Relaxed structures: Pm-3m NbIr3(111) on P3121 AlPO4(0001)

3 cells of NbIr3(111) on 4 of AlPO4(0001), with [1-21] along [11-20]; the film is strained by +2.7% and +2.7% in the plane and −1.0% along its normal. The learned potential PET-MAD placed the film on the substrate, for up to three pairs of terminations. DFT then relaxed up to 6 Å on each side of the interface, with the rest of the substrate held and the rest of the film rigid, and the same atoms of each slab alone.

The interface (24 Al, 54 Ir, 18 Nb, 96 O and 24 P atoms), relaxed in r2SCAN+rVV10:
216
Lattice="-9.7838 0 0 4.8919 -8.473 0 0 0 48" pbc="T T F"
O -2.361 -8.274 7.18
O -4.807 -4.038 7.18
O 2.926 -8.211 7.438
O 0.48 -3.975 7.438
Al 4.187 -7.574 8.522
O -1.262 -5.642 8.532
P -5.176 -4.503 8.503
Al 1.741 -3.338 8.522
O -3.708 -1.406 8.532
P -7.622 -0.267 8.503
O -5.957 -5.863 8.562
P -0.474 -4.415 8.593
O -8.403 -1.627 8.562
P -2.92 -0.179 8.593
O -3.867 -7.634 9.131
O 1.276 -7.395 9.139
O -6.313 -3.398 9.131
O -1.17 -3.158 9.139
O -4.122 -4.649 9.627
O -6.567 -0.412 9.627
O 0.852 -4.548 9.671
O -1.594 -0.312 9.671
Al -3.585 -6.176 10.313
Al -6.031 -1.939 10.313
Al 1.243 -6.166 10.358
Al -1.204 -1.93 10.358
O -2.103 -5.99 11.146
O -4.549 -1.753 11.146
O 2.772 -5.958 11.154
O 0.326 -1.721 11.154
O -4.697 -6.685 11.587
O -7.143 -2.449 11.587
O 0.216 -6.67 11.659
O -2.23 -2.434 11.659
P -1.178 -6.508 12.238
P 3.709 -6.5 12.226
P -3.624 -2.271 12.238
P 1.263 -2.264 12.226
O -1.656 -7.855 12.761
O 3.236 -7.855 12.761
O -4.102 -3.619 12.761
O 0.79 -3.619 12.761
O -6.046 -5.511 13.394
O -1.154 -5.511 13.394
O -8.492 -1.275 13.394
O -3.6 -1.275 13.394
Al -5.081 -4.237 14.063
Al -0.189 -4.237 14.063
Al -7.526 0 14.063
Al -2.635 0 14.063
O -3.6 -7.198 14.733
O 1.292 -7.198 14.733
O -6.046 -2.962 14.733
O -1.154 -2.962 14.733
O -4.102 -4.854 15.366
O 0.79 -4.854 15.366
O -6.548 -0.618 15.366
O -1.656 -0.618 15.366
P -3.573 -6.189 15.877
P 1.319 -6.189 15.877
P -6.019 -1.952 15.877
P -1.127 -1.952 15.877
O -2.153 -5.979 16.389
O 2.739 -5.979 16.389
O -4.599 -1.743 16.389
O 0.293 -1.743 16.389
O -4.434 -6.717 17.022
O 0.458 -6.717 17.022
O -6.88 -2.48 17.022
O -1.988 -2.48 17.022
Al -1.129 -6.518 17.691
Al 3.763 -6.518 17.691
Al -3.575 -2.282 17.691
Al 1.317 -2.282 17.691
O -1.75 -7.992 18.36
O 3.142 -7.992 18.36
O -4.196 -3.755 18.36
O 0.696 -3.755 18.36
O -5.975 -5.362 18.994
O -1.083 -5.362 18.994
O -8.421 -1.125 18.994
O -3.529 -1.125 18.994
P -5.083 -4.237 19.505
P -0.191 -4.237 19.505
P -7.529 0 19.505
P -2.638 0 19.505
O -3.529 -7.348 20.016
O 1.363 -7.348 20.016
O -5.975 -3.111 20.016
O -1.083 -3.111 20.016
O -4.196 -4.718 20.65
O 0.696 -4.718 20.65
O -6.642 -0.481 20.65
O -1.75 -0.481 20.65
Al -3.575 -6.191 21.319
Al 1.317 -6.191 21.319
Al -6.021 -1.955 21.319
Al -1.129 -1.955 21.319
O -1.988 -5.993 21.988
O 2.904 -5.993 21.988
O -4.434 -1.756 21.988
O 0.458 -1.756 21.988
O -4.599 -6.73 22.621
O 0.293 -6.73 22.621
O -7.045 -2.494 22.621
O -2.153 -2.494 22.621
P -1.117 -6.474 23.149
P 3.763 -6.527 23.141
P 1.317 -2.288 23.139
P -3.564 -2.234 23.152
O 3.277 -7.867 23.686
O -1.647 -7.803 23.705
O -4.094 -3.551 23.737
O 0.826 -3.627 23.679
O -3.602 -1.177 24.247
O -6.051 -5.498 24.272
O -1.154 -5.432 24.262
O -8.523 -1.239 24.255
Al -2.802 -8.349 24.873
Al -5.228 -4.137 24.913
Al 2.241 -8.401 25.006
Al -0.199 -4.166 25.002
O -6.408 -2.888 25.33
O -3.754 -6.999 25.435
O 1.406 -6.968 25.507
O -1.009 -2.712 25.495
O -6.778 -0.532 26.322
O 0.476 -4.881 26.437
O -4.321 -4.731 26.396
O -1.979 -0.637 26.445
P -6.353 -2.07 26.629
P -3.916 -6.251 26.778
P 1.101 -6.231 26.827
P -1.286 -1.966 26.816
O -4.863 -1.988 26.988
O -2.482 -6.156 27.387
O 0.039 -7.137 27.533
O -2.321 -2.88 27.551
O -0.065 -1.709 27.645
O -4.878 -6.956 27.664
O 2.305 -6.056 27.706
O -7.233 -2.682 27.67
Al -1.612 -7.75 27.822
Al -4.022 -3.309 27.879
Nb -7.253 -2.816 29.786
Ir -4.848 -7.072 29.855
Ir 0.077 -7.104 29.894
Nb -2.425 -5.694 29.891
Ir 2.496 -5.69 29.854
Ir -4.811 -4.269 29.907
Ir 0.055 -4.31 29.926
Ir -2.346 -2.86 29.909
Ir -4.791 -1.459 29.908
Ir 0.037 -1.489 29.85
Ir -7.219 -0.06 29.932
Nb -2.384 -0.018 29.911
Nb -8.942 -0.043 31.94
Ir -1.573 -7.074 32.041
Ir 3.308 -7.119 31.996
Ir -3.98 -5.72 32.023
Nb 0.88 -5.669 31.977
Ir -6.507 -4.27 32.019
Ir -1.601 -4.31 32.019
Nb -4.027 -2.86 31.988
Ir 0.902 -2.842 32.011
Ir -1.579 -1.396 32.003
Ir -3.98 -0.034 32.021
Ir -6.473 -1.515 32.056
Ir -0.761 -0.045 34.248
Ir -3.201 -7.114 34.254
Ir 1.685 -7.112 34.254
Nb -5.657 -5.686 34.293
Ir -0.768 -5.692 34.262
Ir -3.205 -4.287 34.255
Ir 1.675 -4.28 34.251
Ir -5.655 -2.885 34.262
Nb -0.755 -2.872 34.295
Ir -8.095 -1.465 34.25
Ir -3.197 -1.453 34.253
Nb -5.66 -0.048 34.3
Ir -4.837 -7.11 36.46
Ir 0.053 -7.11 36.46
Nb -2.393 -5.698 36.46
Ir 2.499 -5.699 36.461
Ir -4.839 -4.286 36.46
Ir 0.055 -4.286 36.46
Nb -7.285 -2.874 36.46
Ir -2.393 -2.874 36.461
Ir -4.837 -1.462 36.46
Ir 0.053 -1.462 36.46
Ir -7.285 -0.05 36.461
Nb -2.393 -0.049 36.46
Ir -1.577 -7.113 38.699
Ir 3.316 -7.104 38.697
Ir -4.031 -5.699 38.699
Nb 0.868 -5.704 38.744
Ir -6.469 -4.289 38.699
Ir -1.576 -4.28 38.697
Nb -4.024 -2.88 38.744
Ir 0.861 -2.875 38.699
Ir -6.468 -1.455 38.697
Ir -1.577 -1.465 38.699
Nb -8.916 -0.056 38.744
Ir -4.031 -0.051 38.699
Ir -3.24 -7.155 40.845
Ir 1.655 -7.068 40.845
Nb -5.655 -5.693 40.839
Ir -0.713 -5.693 40.845
Ir 1.652 -4.331 40.845
Ir -3.237 -4.244 40.845
Ir -5.605 -2.869 40.845
Nb -0.763 -2.869 40.839
Ir -3.24 -1.506 40.845
Ir -8.128 -1.419 40.845
Nb -5.655 -0.045 40.839
Ir -0.713 -0.044 40.845

The strained slab of Pm-3m NbIr3(111) alone (54 Ir and 18 Nb atoms), relaxed in r2SCAN+rVV10:
72
Lattice="-9.7838 0 0 4.8919 -8.473 0 0 0 24" pbc="T T F"
Ir -4.86 -7.192 6.533
Ir 0.032 -7.099 6.54
Nb -2.44 -5.73 6.528
Ir 2.396 -5.733 6.533
Ir 0.032 -4.368 6.533
Ir -4.86 -4.275 6.539
Nb -7.332 -2.906 6.528
Ir -2.496 -2.909 6.533
Ir -4.86 -1.544 6.533
Ir 0.032 -1.45 6.539
Ir -7.388 -0.085 6.533
Nb -2.44 -0.081 6.528
Nb 0.82 -5.733 8.619
Nb -4.072 -2.908 8.619
Nb -8.964 -0.084 8.619
Ir 3.256 -7.164 8.667
Ir -1.639 -7.136 8.664
Ir -4.057 -5.74 8.664
Ir -6.531 -4.311 8.664
Ir -1.636 -4.34 8.667
Ir 0.835 -2.916 8.664
Ir -6.528 -1.515 8.667
Ir -1.639 -1.487 8.664
Ir -4.057 -0.091 8.664
Ir 1.633 -7.16 10.893
Ir -3.256 -7.146 10.894
Nb -5.704 -5.735 10.919
Ir -0.822 -5.743 10.892
Ir -3.259 -4.336 10.893
Ir 1.635 -4.322 10.894
Ir -5.714 -2.918 10.892
Nb -0.812 -2.911 10.919
Ir -8.151 -1.512 10.893
Ir -3.256 -1.497 10.894
Nb -5.704 -0.087 10.919
Ir -0.822 -0.094 10.892
Ir -4.889 -7.151 13.1
Ir 0 -7.151 13.1
Nb -2.445 -5.739 13.1
Ir 2.447 -5.74 13.1
Ir -4.892 -4.327 13.1
Ir 0.003 -4.327 13.1
Nb -7.337 -2.915 13.1
Ir -2.445 -2.915 13.1
Ir -4.889 -1.503 13.1
Ir 0 -1.503 13.1
Ir -7.337 -0.091 13.1
Nb -2.445 -0.091 13.1
Ir -1.629 -7.155 15.338
Ir 3.263 -7.145 15.337
Ir -4.083 -5.74 15.339
Ir -6.521 -4.33 15.338
Ir -1.629 -4.321 15.337
Ir 0.809 -2.916 15.339
Ir -6.52 -1.496 15.337
Ir -1.629 -1.506 15.338
Ir -4.083 -0.092 15.339
Nb 0.815 -5.746 15.384
Nb -4.077 -2.921 15.384
Nb -8.969 -0.097 15.384
Ir -3.292 -7.196 17.484
Ir 1.603 -7.109 17.484
Nb -5.707 -5.735 17.479
Ir -0.766 -5.734 17.484
Ir 1.6 -4.372 17.484
Ir -3.289 -4.285 17.484
Ir -5.658 -2.91 17.484
Nb -0.816 -2.91 17.479
Ir -8.181 -1.461 17.484
Ir -3.292 -1.548 17.484
Nb -5.707 -0.086 17.479
Ir -0.766 -0.086 17.484
